Relaxed structures: P42/mnm Ti2N(110) on Fm-3m Cu(111)

4 cells of Ti2N(110) on 14 of Cu(111), with [1-10] along [2-31]; the film is strained by −4.3% and −4.4% in the plane and +2.7% along its normal. The learned potential PET-MAD placed the film on the substrate, for up to three pairs of terminations. DFT then relaxed up to 6 Å on each side of the interface, with the rest of the substrate held and the rest of the film rigid, and the same atoms of each slab alone.

The interface (84 Cu, 32 N and 64 Ti atoms), relaxed in r2SCAN+rVV10:
180
Lattice="-1.262 6.5574 0 -11.3577 -2.1858 0 0 0 38.4" pbc="T T F"
Cu -10.095 -1.462 6.696
Cu -11.357 0.724 6.696
Cu -8.833 0.724 6.696
Cu -6.309 0.724 6.696
Cu -3.785 0.724 6.696
Cu -1.261 0.724 6.696
Cu -10.095 2.909 6.696
Cu -7.571 2.909 6.696
Cu -5.047 2.909 6.696
Cu -2.523 2.909 6.696
Cu -8.833 5.095 6.696
Cu -6.309 5.095 6.696
Cu -3.785 5.095 6.696
Cu -1.261 5.095 6.696
Cu -11.358 -0.734 8.723
Cu -8.834 -0.734 8.723
Cu -6.31 -0.734 8.723
Cu -10.096 1.452 8.723
Cu -7.572 1.452 8.723
Cu -5.048 1.452 8.723
Cu -2.524 1.452 8.723
Cu -11.358 3.638 8.723
Cu -8.834 3.638 8.723
Cu -6.31 3.638 8.723
Cu -3.786 3.638 8.723
Cu -1.262 3.638 8.723
Cu -5.048 5.824 8.723
Cu -2.524 5.824 8.723
Cu -11.353 -2.184 10.756
Cu -10.091 0.002 10.756
Cu -7.567 0.002 10.756
Cu -5.043 0.002 10.756
Cu -2.519 0.002 10.756
Cu -11.353 2.188 10.756
Cu -8.829 2.188 10.756
Cu -6.305 2.188 10.756
Cu -3.781 2.188 10.756
Cu -1.257 2.188 10.756
Cu -10.091 4.374 10.756
Cu -7.567 4.374 10.756
Cu -5.043 4.374 10.756
Cu -2.519 4.374 10.756
Cu -10.096 -1.435 12.825
Cu -7.568 -1.442 12.828
Cu -11.357 0.726 12.79
Cu -8.824 0.725 12.773
Cu -6.29 0.725 12.779
Cu -3.77 0.734 12.807
Cu -1.259 0.746 12.825
Cu -10.106 2.928 12.793
Cu -7.589 2.923 12.791
Cu -5.062 2.915 12.801
Cu -2.53 2.91 12.808
Cu -6.302 5.105 12.82
Cu -3.778 5.103 12.804
Cu -1.261 5.109 12.797
Cu -10.074 1.437 14.774
Cu -7.542 1.425 14.769
Cu -5.026 1.44 14.835
Cu -6.379 3.627 14.837
Cu -3.822 3.627 14.823
Cu -1.255 3.631 14.803
Cu -11.382 3.691 14.837
Cu -8.89 3.663 14.848
Cu -2.517 5.86 14.839
Cu -11.376 -0.698 14.933
Cu -8.839 -0.692 14.905
Cu -6.288 -0.706 14.884
Cu -3.757 -0.713 14.858
Cu -2.527 1.466 14.922
Cu -11.269 2.217 16.733
Cu -2.526 4.37 16.748
Cu -8.743 2.133 16.752
Cu -5.171 4.354 16.809
Cu -6.286 2.072 16.856
Cu -7.741 4.429 16.916
Cu -2.476 -0.056 17.027
Cu -7.593 0.016 17.017
Cu -4.982 -0.044 17.006
Cu -0.024 0.013 17.02
Cu -3.844 2.161 17.006
Cu -10.215 4.478 16.999
Cu -10.201 0.078 17.074
Cu -1.368 2.24 17.094
Ti -9.566 2.887 18.915
Ti -6.67 3.429 18.921
Ti -3.845 4.046 18.915
Ti -1.047 4.56 18.91
Ti -8.919 -0.284 19.377
Ti -6.108 0.297 19.367
Ti -3.263 0.846 19.383
Ti -0.395 1.359 19.392
N -10.334 -0.574 20.828
N -7.505 -0.027 20.828
N -4.677 0.523 20.816
N -1.827 1.071 20.814
Ti -10.723 1.371 21.001
Ti -7.882 1.921 21.004
Ti -5.04 2.472 21.004
N -9.557 2.978 20.989
Ti -2.202 3.016 20.998
N -6.715 3.529 20.991
Ti -11.231 4.036 20.962
N -3.876 4.077 20.994
Ti -8.39 4.583 20.954
N -1.04 4.621 20.992
Ti -5.552 5.139 20.957
Ti -2.715 5.684 20.963
Ti -8.922 -0.309 22.358
Ti -6.084 0.239 22.355
Ti -3.247 0.789 22.355
Ti -0.406 1.334 22.357
Ti -9.558 2.992 23.049
Ti -6.721 3.542 23.05
Ti -3.881 4.088 23.053
Ti -1.04 4.633 23.052
Ti -10.09 -1.903 24.483
Ti -7.251 -1.356 24.483
Ti -4.411 -0.81 24.483
N -8.927 -0.292 24.484
Ti -1.572 -0.263 24.483
N -6.087 0.254 24.484
Ti -10.603 0.772 24.483
N -3.248 0.801 24.484
Ti -7.764 1.319 24.483
N -0.408 1.347 24.484
Ti -4.924 1.865 24.483
Ti -2.085 2.412 24.483
N -10.977 2.713 24.482
N -8.138 3.26 24.482
N -5.298 3.806 24.482
N -2.459 4.353 24.482
Ti -9.557 2.986 25.965
Ti -6.718 3.533 25.965
Ti -3.879 4.079 25.965
Ti -1.039 4.626 25.965
Ti -8.926 -0.292 26.582
Ti -6.087 0.254 26.582
Ti -3.248 0.801 26.582
Ti -0.408 1.347 26.582
Ti -10.72 1.369 28.026
Ti -7.88 1.915 28.026
Ti -5.041 2.462 28.026
N -9.558 2.984 28.036
Ti -2.201 3.008 28.026
N -6.719 3.531 28.036
Ti -11.236 4.051 28.022
N -3.879 4.077 28.036
Ti -8.397 4.598 28.022
N -1.04 4.624 28.036
Ti -5.557 5.144 28.022
Ti -2.718 5.691 28.022
N -10.346 -0.57 28.053
N -7.506 -0.024 28.053
N -4.667 0.523 28.053
N -1.828 1.069 28.053
Ti -8.926 -0.297 29.546
Ti -6.087 0.249 29.546
Ti -3.247 0.796 29.546
Ti -0.408 1.342 29.546
Ti -9.559 2.987 30.115
Ti -6.72 3.534 30.115
Ti -3.88 4.08 30.115
Ti -1.041 4.627 30.115
Ti -10.086 -1.923 31.516
Ti -7.246 -1.376 31.516
Ti -4.407 -0.83 31.516
Ti -1.567 -0.283 31.516
Ti -10.608 0.786 31.514
Ti -7.769 1.333 31.514
Ti -4.929 1.879 31.514
Ti -2.09 2.426 31.514
N -10.981 2.708 31.483
N -8.142 3.255 31.483
N -5.302 3.801 31.483
N -2.463 4.348 31.483
N -8.928 -0.294 31.765
N -6.089 0.252 31.765
N -3.249 0.799 31.765
N -0.41 1.345 31.765

The strained slab of P42/mnm Ti2N(110) alone (32 N and 64 Ti atoms), relaxed in r2SCAN+rVV10:
96
Lattice="-1.262 6.5574 0 -11.3577 -2.1858 0 0 0 25.92" pbc="T T F"
Ti -9.578 3.035 6.575
Ti -6.738 3.58 6.575
Ti -3.899 4.127 6.575
Ti -1.06 4.675 6.575
Ti -8.938 -0.293 7.07
Ti -6.098 0.254 7.07
Ti -3.259 0.8 7.07
Ti -0.419 1.347 7.07
N -10.361 -0.549 8.451
N -7.521 -0.002 8.451
N -4.682 0.544 8.451
N -1.842 1.091 8.451
Ti -10.735 1.395 8.514
Ti -7.895 1.941 8.514
Ti -5.056 2.487 8.514
Ti -2.216 3.034 8.514
Ti -11.249 4.067 8.548
Ti -8.41 4.614 8.547
Ti -5.57 5.16 8.547
Ti -2.731 5.706 8.547
N -9.572 3.002 8.596
N -6.732 3.549 8.596
N -3.893 4.095 8.596
N -1.053 4.641 8.596
Ti -8.942 -0.27 9.964
Ti -6.103 0.276 9.964
Ti -3.263 0.823 9.964
Ti -0.424 1.369 9.964
Ti -9.57 2.993 10.639
Ti -6.73 3.539 10.639
Ti -3.891 4.086 10.639
Ti -1.052 4.632 10.639
Ti -10.103 -1.893 12.086
Ti -7.263 -1.346 12.086
Ti -4.424 -0.8 12.086
N -8.94 -0.282 12.087
Ti -1.585 -0.253 12.086
N -6.1 0.265 12.087
Ti -10.616 0.783 12.086
N -3.261 0.811 12.087
Ti -7.777 1.329 12.086
N -0.421 1.358 12.087
Ti -4.937 1.876 12.086
Ti -2.098 2.422 12.086
N -10.99 2.724 12.086
N -8.151 3.27 12.086
N -5.311 3.816 12.086
N -2.472 4.363 12.086
Ti -9.57 2.997 13.568
Ti -6.731 3.543 13.568
Ti -3.891 4.09 13.568
Ti -1.052 4.636 13.568
Ti -8.939 -0.282 14.186
Ti -6.1 0.264 14.186
Ti -3.26 0.811 14.186
Ti -0.421 1.357 14.186
Ti -10.733 1.379 15.63
Ti -7.893 1.926 15.63
Ti -5.054 2.472 15.63
N -9.571 2.995 15.639
Ti -2.214 3.019 15.63
N -6.732 3.541 15.639
Ti -11.249 4.061 15.625
N -3.892 4.088 15.639
Ti -8.41 4.608 15.625
N -1.053 4.634 15.639
Ti -5.57 5.154 15.625
Ti -2.731 5.701 15.625
N -10.359 -0.56 15.657
N -7.519 -0.013 15.657
N -4.68 0.533 15.657
N -1.841 1.08 15.657
Ti -8.939 -0.287 17.149
Ti -6.1 0.26 17.149
Ti -3.26 0.806 17.149
Ti -0.421 1.353 17.149
Ti -9.572 2.997 17.718
Ti -6.733 3.544 17.718
Ti -3.893 4.09 17.718
Ti -1.054 4.637 17.718
Ti -10.099 -1.913 19.119
Ti -7.259 -1.366 19.119
Ti -4.42 -0.82 19.119
Ti -1.58 -0.273 19.119
Ti -10.621 0.797 19.117
Ti -7.782 1.343 19.117
Ti -4.942 1.889 19.117
Ti -2.103 2.436 19.117
N -10.994 2.719 19.086
N -8.155 3.265 19.086
N -5.315 3.812 19.086
N -2.476 4.358 19.086
N -8.941 -0.284 19.368
N -6.102 0.262 19.368
N -3.262 0.809 19.368
N -0.423 1.355 19.368

The interface (84 Cu, 32 N and 64 Ti atoms), relaxed in r2SCAN+rVV10:
180
Lattice="-1.262 6.5574 0 -11.3577 -2.1858 0 0 0 40.32" pbc="T T F"
Cu -10.095 -1.462 7.42
Cu -11.357 0.724 7.42
Cu -8.833 0.724 7.42
Cu -6.309 0.724 7.42
Cu -3.785 0.724 7.42
Cu -1.261 0.724 7.42
Cu -10.095 2.909 7.42
Cu -7.571 2.909 7.42
Cu -5.047 2.909 7.42
Cu -2.523 2.909 7.42
Cu -8.833 5.095 7.42
Cu -6.309 5.095 7.42
Cu -3.785 5.095 7.42
Cu -1.261 5.095 7.42
Cu -11.358 -0.734 9.448
Cu -8.834 -0.734 9.448
Cu -6.31 -0.734 9.448
Cu -10.096 1.452 9.448
Cu -7.572 1.452 9.448
Cu -5.048 1.452 9.448
Cu -2.524 1.452 9.448
Cu -11.358 3.638 9.448
Cu -8.834 3.638 9.448
Cu -6.31 3.638 9.448
Cu -3.786 3.638 9.448
Cu -1.262 3.638 9.448
Cu -5.048 5.824 9.448
Cu -2.524 5.824 9.448
Cu -11.353 -2.184 11.48
Cu -10.091 0.002 11.48
Cu -7.567 0.002 11.48
Cu -5.043 0.002 11.48
Cu -2.519 0.002 11.48
Cu -11.353 2.188 11.48
Cu -8.829 2.188 11.48
Cu -6.305 2.188 11.48
Cu -3.781 2.188 11.48
Cu -1.257 2.188 11.48
Cu -10.091 4.374 11.48
Cu -7.567 4.374 11.48
Cu -5.043 4.374 11.48
Cu -2.519 4.374 11.48
Cu -10.104 -1.481 13.522
Cu -11.349 0.733 13.544
Cu -8.844 0.747 13.519
Cu -6.33 0.746 13.496
Cu -3.798 0.727 13.502
Cu -1.269 0.708 13.531
Cu -8.832 5.078 13.482
Cu -6.276 5.077 13.469
Cu -3.728 5.081 13.504
Cu -10.083 2.941 13.602
Cu -7.572 2.943 13.573
Cu -5.036 2.927 13.553
Cu -2.502 2.909 13.555
Cu -1.222 5.104 13.572
Cu -6.262 -0.798 15.39
Cu -4.975 5.747 15.439
Cu -11.356 -0.77 15.529
Cu -8.796 -0.775 15.45
Cu -5.111 1.454 15.535
Cu -2.577 1.407 15.553
Cu -10.098 1.499 15.609
Cu -7.613 1.502 15.567
Cu -3.758 3.624 15.631
Cu -1.234 3.649 15.629
Cu -2.466 5.785 15.628
Cu -6.312 3.649 15.672
Cu -11.332 3.643 15.802
Cu -8.831 3.668 15.8
Cu -4.956 -0.182 17.329
Cu -7.393 -0.084 17.319
Cu -9.946 -0.075 17.391
Cu -1.28 2.076 17.485
Cu -2.552 -0.22 17.585
Cu -3.947 2.117 17.616
Cu -6.438 2.205 17.76
Cu -2.55 4.164 17.839
Cu -5.086 4.278 17.759
Cu -11.365 2.004 17.912
Cu -8.882 2.157 17.886
Cu -1.361 6.409 17.889
Cu -10.179 4.375 18.029
Cu -7.622 4.409 17.961
Ti -11.106 -0.324 19.522
Ti -8.285 0.171 19.515
Ti -5.427 0.679 19.511
Ti -2.57 1.287 19.532
Ti -4.43 3.21 20.321
Ti -10.106 2.117 20.444
Ti -7.28 2.662 20.375
Ti -1.574 3.752 20.429
N -6.085 4.175 20.843
N -9.728 0.15 20.886
N -6.893 0.686 20.857
N -4.055 1.236 20.858
N -1.204 1.789 20.891
N -11.773 3.092 20.896
N -8.931 3.635 20.895
N -3.252 4.715 20.856
Ti -10.609 4.681 21.118
Ti -7.764 5.219 21.136
Ti -4.92 5.767 21.128
Ti -2.09 6.32 21.098
Ti -11.164 -0.045 22.329
Ti -8.318 0.506 22.32
Ti -5.488 1.064 22.311
Ti -2.658 1.601 22.321
Ti -11.728 2.873 23.007
Ti -8.881 3.413 23.007
Ti -6.041 3.949 22.989
Ti -3.21 4.501 22.991
Ti -9.438 -1.353 24.321
Ti -6.598 -0.808 24.315
Ti -3.761 -0.263 24.315
Ti -0.923 0.285 24.32
N -11.113 -0.311 24.428
N -8.271 0.236 24.424
N -5.433 0.78 24.42
N -2.596 1.326 24.423
N -10.324 3.245 24.454
N -7.48 3.79 24.452
N -4.646 4.334 24.45
N -1.81 4.882 24.45
Ti -9.949 1.302 24.573
Ti -7.109 1.847 24.576
Ti -4.273 2.392 24.577
Ti -1.435 2.941 24.571
Ti -11.746 2.982 25.921
Ti -8.907 3.529 25.921
Ti -6.067 4.075 25.921
Ti -3.228 4.622 25.921
Ti -11.115 -0.297 26.538
Ti -8.276 0.25 26.538
Ti -5.436 0.796 26.538
Ti -2.597 1.343 26.538
N -9.696 -0.028 28
N -6.856 0.519 28
N -4.017 1.065 28
N -1.177 1.612 28
Ti -10.07 1.917 27.992
Ti -7.23 2.464 27.992
N -11.747 2.98 28.004
Ti -4.391 3.01 27.992
N -8.907 3.526 28.004
Ti -1.551 3.556 27.992
N -6.068 4.073 28.004
Ti -10.584 4.587 27.995
N -3.229 4.619 28.004
Ti -7.744 5.134 27.995
Ti -4.905 5.68 27.995
Ti -2.065 6.227 27.995
Ti -11.115 -0.299 29.468
Ti -8.276 0.248 29.468
Ti -5.437 0.794 29.468
Ti -2.597 1.341 29.468
Ti -11.746 2.974 30.1
Ti -8.907 3.521 30.1
Ti -6.067 4.067 30.1
Ti -3.228 4.614 30.1
Ti -9.441 -1.353 31.53
Ti -6.602 -0.807 31.53
Ti -3.762 -0.26 31.53
Ti -0.923 0.286 31.53
Ti -9.948 1.287 31.527
Ti -7.109 1.834 31.527
Ti -4.269 2.38 31.527
Ti -1.43 2.927 31.527
N -11.115 -0.308 31.628
N -8.276 0.239 31.628
N -5.436 0.785 31.628
N -2.597 1.332 31.628
N -10.328 3.246 31.552
N -7.489 3.793 31.552
N -4.649 4.339 31.552
N -1.81 4.886 31.552
Ti -11.745 2.967 32.947
Ti -8.906 3.514 32.947
Ti -6.067 4.06 32.947
Ti -3.227 4.607 32.947

The strained slab of P42/mnm Ti2N(110) alone (32 N and 64 Ti atoms), relaxed in r2SCAN+rVV10:
96
Lattice="-1.262 6.5574 0 -11.3577 -2.1858 0 0 0 26.88" pbc="T T F"
Ti -11.084 -0.377 6.75
Ti -8.245 0.17 6.75
Ti -5.405 0.716 6.75
Ti -2.566 1.262 6.75
Ti -10.048 1.891 8.04
Ti -7.209 2.438 8.04
N -11.721 2.933 7.998
Ti -4.37 2.984 8.039
N -8.882 3.48 7.998
Ti -1.53 3.531 8.04
N -6.043 4.026 7.998
N -3.203 4.573 7.998
N -9.67 -0.074 8.138
N -6.831 0.473 8.139
N -3.991 1.019 8.139
N -1.152 1.566 8.139
Ti -10.553 4.512 8.133
Ti -7.713 5.058 8.134
Ti -4.874 5.605 8.134
Ti -2.034 6.151 8.134
Ti -11.093 -0.33 9.552
Ti -8.254 0.217 9.552
Ti -5.415 0.764 9.552
Ti -2.575 1.31 9.552
Ti -11.712 2.883 10.191
Ti -8.872 3.43 10.191
Ti -6.033 3.976 10.191
Ti -3.193 4.522 10.191
N -11.085 -0.375 11.649
Ti -3.729 -0.343 11.65
N -8.245 0.171 11.649
N -5.406 0.718 11.649
N -2.566 1.264 11.649
Ti -9.408 -1.435 11.65
Ti -6.569 -0.889 11.65
Ti -0.89 0.204 11.65
Ti -9.922 1.235 11.695
Ti -7.083 1.781 11.696
Ti -4.243 2.328 11.696
Ti -1.404 2.874 11.696
N -10.296 3.177 11.656
N -7.456 3.724 11.656
N -4.617 4.27 11.656
N -1.778 4.816 11.656
Ti -11.716 2.906 13.134
Ti -8.876 3.452 13.134
Ti -6.037 3.999 13.134
Ti -3.198 4.545 13.134
Ti -11.085 -0.373 13.752
Ti -8.246 0.173 13.752
Ti -5.406 0.72 13.752
Ti -2.567 1.266 13.752
N -9.666 -0.104 15.213
N -6.826 0.442 15.213
N -3.987 0.988 15.213
N -1.147 1.535 15.213
Ti -10.04 1.841 15.205
Ti -7.2 2.387 15.205
N -11.717 2.903 15.218
Ti -4.361 2.934 15.205
N -8.877 3.45 15.218
Ti -1.521 3.48 15.205
N -6.038 3.996 15.218
Ti -10.553 4.511 15.208
N -3.198 4.543 15.218
Ti -7.714 5.057 15.208
Ti -4.875 5.604 15.208
Ti -2.035 6.15 15.208
Ti -11.085 -0.376 16.681
Ti -8.246 0.171 16.681
Ti -5.406 0.717 16.681
Ti -2.567 1.264 16.681
Ti -11.716 2.897 17.314
Ti -8.876 3.444 17.314
Ti -6.037 3.99 17.314
Ti -3.197 4.537 17.314
Ti -9.411 -1.43 18.744
Ti -6.572 -0.883 18.744
Ti -3.732 -0.337 18.744
Ti -0.893 0.21 18.744
Ti -9.918 1.211 18.741
Ti -7.079 1.757 18.741
Ti -4.239 2.304 18.741
Ti -1.4 2.85 18.741
N -11.085 -0.384 18.842
N -8.246 0.162 18.842
N -5.406 0.709 18.842
N -2.567 1.255 18.842
N -10.298 3.17 18.765
N -7.458 3.716 18.765
N -4.619 4.263 18.765
N -1.78 4.809 18.765
Ti -11.715 2.891 20.16
Ti -8.876 3.437 20.16
Ti -6.036 3.984 20.16
Ti -3.197 4.53 20.16

The interface (84 Cu, 32 N and 64 Ti atoms), relaxed in r2SCAN+rVV10:
180
Lattice="-1.262 6.5574 0 -11.3577 -2.1858 0 0 0 38.4" pbc="T T F"
Cu -10.095 -1.462 6.529
Cu -11.357 0.724 6.529
Cu -8.833 0.724 6.529
Cu -6.309 0.724 6.529
Cu -3.785 0.724 6.529
Cu -1.261 0.724 6.529
Cu -10.095 2.909 6.529
Cu -7.571 2.909 6.529
Cu -5.047 2.909 6.529
Cu -2.523 2.909 6.529
Cu -8.833 5.095 6.529
Cu -6.309 5.095 6.529
Cu -3.785 5.095 6.529
Cu -1.261 5.095 6.529
Cu -11.358 -0.734 8.557
Cu -8.834 -0.734 8.557
Cu -6.31 -0.734 8.557
Cu -10.096 1.452 8.557
Cu -7.572 1.452 8.557
Cu -5.048 1.452 8.557
Cu -2.524 1.452 8.557
Cu -11.358 3.638 8.557
Cu -8.834 3.638 8.557
Cu -6.31 3.638 8.557
Cu -3.786 3.638 8.557
Cu -1.262 3.638 8.557
Cu -5.048 5.824 8.557
Cu -2.524 5.824 8.557
Cu -11.353 -2.184 10.589
Cu -10.091 0.002 10.589
Cu -7.567 0.002 10.589
Cu -5.043 0.002 10.589
Cu -2.519 0.002 10.589
Cu -11.353 2.188 10.589
Cu -8.829 2.188 10.589
Cu -6.305 2.188 10.589
Cu -3.781 2.188 10.589
Cu -1.257 2.188 10.589
Cu -10.091 4.374 10.589
Cu -7.567 4.374 10.589
Cu -5.043 4.374 10.589
Cu -2.519 4.374 10.589
Cu -10.075 -1.451 12.646
Cu -11.346 0.726 12.613
Cu -8.818 0.72 12.634
Cu -6.297 0.717 12.648
Cu -3.776 0.726 12.635
Cu -1.246 0.736 12.627
Cu -10.075 2.914 12.633
Cu -7.558 2.907 12.642
Cu -5.047 2.908 12.63
Cu -2.523 2.913 12.612
Cu -3.79 5.106 12.626
Cu -1.249 5.107 12.619
Cu -8.823 5.102 12.667
Cu -6.314 5.1 12.655
Cu -10.088 1.42 14.636
Cu -3.785 3.636 14.636
Cu -1.257 3.625 14.611
Cu -2.516 5.83 14.637
Cu -11.344 -0.727 14.687
Cu -8.82 -0.726 14.745
Cu -7.556 1.418 14.672
Cu -5.03 1.437 14.678
Cu -2.51 1.458 14.661
Cu -11.334 3.64 14.658
Cu -8.806 3.632 14.694
Cu -6.295 3.635 14.69
Cu -5.051 5.827 14.688
Cu -6.309 -0.732 14.762
Cu -11.348 2.141 16.613
Cu -8.856 2.108 16.642
Cu -2.473 4.357 16.621
Cu -2.492 -0.002 16.69
Cu -6.319 2.134 16.682
Cu -3.77 2.186 16.709
Cu -1.254 2.183 16.75
Cu -4.963 4.368 16.734
Cu -1.255 6.529 16.687
Cu -5.001 -0.003 16.819
Cu -10.065 4.333 16.75
Cu -7.498 4.337 16.806
Cu -10.1 -0.049 16.862
Cu -7.55 -0.042 16.942
Ti -10.97 1.438 19.108
Ti -8.11 1.986 19.08
Ti -5.284 2.509 19.066
Ti -2.465 3.055 19.082
Ti -11.505 4.19 19.105
Ti -2.972 5.815 19.102
Ti -8.69 4.724 19.172
Ti -5.837 5.261 19.17
N -9.817 3.069 19.309
N -6.99 3.639 19.278
N -4.149 4.184 19.26
N -1.298 4.709 19.285
N -10.585 -0.467 19.526
N -7.755 0.086 19.51
N -4.925 0.623 19.54
N -2.077 1.162 19.552
Ti -9.181 -0.174 20.803
Ti -6.354 0.391 20.805
Ti -3.506 0.921 20.802
Ti -0.656 1.446 20.799
Ti -9.812 3.052 21.405
Ti -6.968 3.59 21.398
Ti -4.132 4.142 21.388
Ti -1.297 4.698 21.394
Ti -10.341 -1.829 22.933
Ti -7.499 -1.284 22.922
Ti -4.66 -0.74 22.923
N -9.179 -0.217 22.906
Ti -1.823 -0.192 22.933
N -6.338 0.33 22.906
Ti -10.858 0.853 22.944
N -3.499 0.877 22.906
N -0.662 1.423 22.905
Ti -2.338 2.492 22.948
N -11.234 2.79 22.861
N -8.39 3.335 22.861
N -5.55 3.881 22.858
N -2.714 4.429 22.858
Ti -8.018 1.398 22.954
Ti -5.177 1.944 22.956
Ti -9.81 3.063 24.364
Ti -6.971 3.609 24.364
Ti -4.132 4.156 24.364
Ti -1.292 4.702 24.364
Ti -9.179 -0.216 24.982
Ti -6.34 0.331 24.982
Ti -3.501 0.877 24.982
Ti -0.661 1.423 24.982
N -10.599 -0.489 26.463
N -7.76 0.057 26.463
N -4.92 0.604 26.463
N -2.081 1.15 26.463
Ti -10.974 1.452 26.463
Ti -8.134 1.999 26.463
Ti -5.295 2.545 26.463
N -9.81 3.063 26.464
Ti -2.456 3.092 26.463
N -6.971 3.61 26.464
Ti -11.487 4.128 26.463
N -4.132 4.156 26.464
Ti -8.648 4.674 26.463
N -1.292 4.702 26.464
Ti -5.808 5.221 26.463
Ti -2.969 5.767 26.463
Ti -9.18 -0.216 27.904
Ti -6.341 0.33 27.904
Ti -3.501 0.876 27.904
Ti -0.662 1.423 27.904
Ti -9.813 3.069 28.566
Ti -6.974 3.615 28.566
Ti -4.134 4.162 28.566
Ti -1.295 4.708 28.566
Ti -10.343 -1.825 29.98
Ti -7.504 -1.279 29.98
Ti -4.665 -0.733 29.98
N -9.181 -0.213 29.958
Ti -1.825 -0.186 29.98
N -6.341 0.333 29.958
Ti -10.858 0.851 29.969
N -3.502 0.88 29.958
Ti -8.019 1.397 29.969
N -0.662 1.426 29.958
Ti -5.18 1.944 29.969
Ti -2.34 2.49 29.969
N -11.232 2.79 30.086
N -8.393 3.336 30.086
N -5.553 3.883 30.086
N -2.714 4.429 30.086
Ti -9.812 3.059 31.512
Ti -6.972 3.606 31.512
Ti -4.133 4.152 31.512
Ti -1.293 4.699 31.512
Ti -9.186 -0.212 31.997
Ti -6.347 0.335 31.997
Ti -3.507 0.881 31.997
Ti -0.668 1.428 31.997

The strained slab of P42/mnm Ti2N(110) alone (32 N and 64 Ti atoms), relaxed in r2SCAN+rVV10:
96
Lattice="-1.262 6.5574 0 -11.3577 -2.1858 0 0 0 25.92" pbc="T T F"
N -9.789 3.051 6.506
N -6.95 3.597 6.506
N -4.111 4.144 6.506
N -1.271 4.69 6.506
N -10.578 -0.501 6.782
N -7.739 0.045 6.782
N -4.899 0.591 6.782
N -2.06 1.138 6.782
Ti -10.948 1.423 6.757
Ti -8.109 1.969 6.757
Ti -5.27 2.516 6.757
Ti -2.43 3.062 6.757
Ti -11.47 4.132 6.757
Ti -8.63 4.678 6.757
Ti -5.791 5.224 6.757
Ti -2.951 5.771 6.757
Ti -9.159 -0.228 8.162
Ti -6.319 0.319 8.162
Ti -3.48 0.865 8.162
Ti -0.64 1.411 8.162
Ti -9.789 3.05 8.761
Ti -6.95 3.597 8.761
Ti -4.111 4.143 8.761
Ti -1.271 4.69 8.761
N -11.209 2.777 10.246
N -8.37 3.324 10.246
N -5.53 3.87 10.246
N -2.691 4.417 10.246
Ti -10.32 -1.841 10.265
Ti -7.481 -1.295 10.265
Ti -4.641 -0.748 10.265
N -9.158 -0.228 10.272
Ti -1.802 -0.202 10.265
N -6.319 0.318 10.272
Ti -10.836 0.839 10.266
N -3.479 0.865 10.272
Ti -7.997 1.385 10.266
N -0.64 1.411 10.272
Ti -5.157 1.932 10.266
Ti -2.318 2.478 10.266
Ti -9.789 3.051 11.735
Ti -6.95 3.597 11.735
Ti -4.111 4.144 11.735
Ti -1.271 4.69 11.735
Ti -9.158 -0.228 12.352
Ti -6.319 0.319 12.352
Ti -3.479 0.865 12.352
Ti -0.64 1.412 12.352
N -10.578 -0.501 13.834
N -7.739 0.045 13.834
N -4.899 0.592 13.834
N -2.06 1.138 13.834
Ti -10.953 1.44 13.834
Ti -8.114 1.987 13.834
Ti -5.274 2.533 13.834
N -9.79 3.051 13.835
Ti -2.435 3.08 13.834
N -6.95 3.598 13.835
Ti -11.466 4.116 13.834
N -4.111 4.144 13.835
Ti -8.627 4.662 13.834
N -1.271 4.691 13.835
Ti -5.787 5.208 13.834
Ti -2.948 5.755 13.834
Ti -9.159 -0.228 15.275
Ti -6.319 0.318 15.275
Ti -3.48 0.864 15.275
Ti -0.641 1.411 15.275
Ti -9.792 3.057 15.937
Ti -6.952 3.603 15.937
Ti -4.113 4.149 15.937
Ti -1.274 4.696 15.937
N -9.16 -0.225 17.328
N -6.32 0.321 17.328
Ti -10.837 0.839 17.34
N -3.481 0.868 17.328
Ti -7.998 1.385 17.34
N -0.642 1.414 17.328
Ti -5.159 1.932 17.34
Ti -2.319 2.478 17.34
Ti -10.322 -1.838 17.35
Ti -7.483 -1.291 17.35
Ti -4.644 -0.745 17.35
Ti -1.804 -0.198 17.35
N -11.211 2.778 17.456
N -8.372 3.324 17.456
N -5.532 3.871 17.456
N -2.693 4.417 17.456
Ti -9.79 3.047 18.882
Ti -6.951 3.594 18.882
Ti -4.112 4.14 18.882
Ti -1.272 4.687 18.882
Ti -9.165 -0.224 19.368
Ti -6.326 0.323 19.368
Ti -3.486 0.869 19.368
Ti -0.647 1.416 19.368
